Relaxed surfaces of C16H19 (P-1)

Miller indices refer to the conventional cell with roughly a = 4.4 Å, b = 4.4 Å, c = 34.0 Å, alpha = 90.0°, beta = 90.0°, gamma = 120.0°. A slab's termination, or an adsorbate's site, needn't be the most stable one. Unless it was free, the lattice is the bulk crystal's, which may come from another functional.

A (001) slab (32 C and 38 H atoms), relaxed in r2SCAN+rVV10:
70
Lattice="4.3561 0 0 -2.1784 3.7718 0 0 0 46.7089" pbc="T T F"
H 3.076 1.551 6.342
H 0.541 3.747 7.079
C 3.216 0.933 7.227
H -0.078 0.768 7.393
H 2.789 1.436 8.092
H 0.851 2.762 9.475
H 0.898 1.1 10.107
C 0.617 2.128 10.329
H -0.452 2.172 10.533
H 1.165 2.477 11.203
H 2.438 0.671 12.576
H -0.171 0.686 12.892
C 3.205 0.911 13.31
H 3.155 1.971 13.559
H 3.049 0.321 14.212
H 0.977 1.665 15.138
C 0.973 1.778 16.22
H 1.513 2.684 16.498
H -0.055 1.845 16.577
H 1.459 0.916 16.678
H 3.103 0.793 18.931
H 0.924 2.053 18.935
H -1.255 3.307 18.931
C 3.102 0.794 20.036
C 0.924 2.051 20.037
C -1.254 3.308 20.036
C 1.65 0.794 20.523
C -0.528 2.051 20.524
C 1.65 3.308 20.524
C 1.65 0.794 22.071
C -0.528 2.051 22.071
C 1.65 3.309 22.071
C 0.198 0.794 22.584
C 2.376 2.051 22.584
C 0.198 3.309 22.584
C 0.198 0.794 24.125
C 2.376 2.051 24.125
C 0.198 3.309 24.125
C 3.103 0.794 24.638
C 0.924 2.051 24.638
C -1.254 3.308 24.638
C 3.102 0.794 26.185
C 0.924 2.051 26.186
C -1.254 3.309 26.185
C 1.65 0.794 26.672
C -0.528 2.051 26.673
C 1.65 3.309 26.673
H 1.651 0.793 27.774
H -0.528 2.052 27.778
H 1.651 3.31 27.778
H 1.116 1.929 30.031
H 2.63 1 30.132
H 1.062 0.162 30.211
C 1.602 1.067 30.489
H 1.597 1.18 31.571
H -0.474 2.524 32.497
H 3.776 0.875 33.15
C -0.631 1.934 33.399
H 2.745 2.159 33.817
H 0.136 2.174 34.133
H 1.41 0.369 35.506
H 3.027 0.674 36.176
C 1.958 0.717 36.38
H 1.677 1.746 36.602
H 1.724 0.083 37.234
H -0.214 1.409 38.617
H 2.652 2.077 39.316
C -0.641 1.912 39.482
H -0.145 2.87 39.63
H -0.502 1.294 40.367
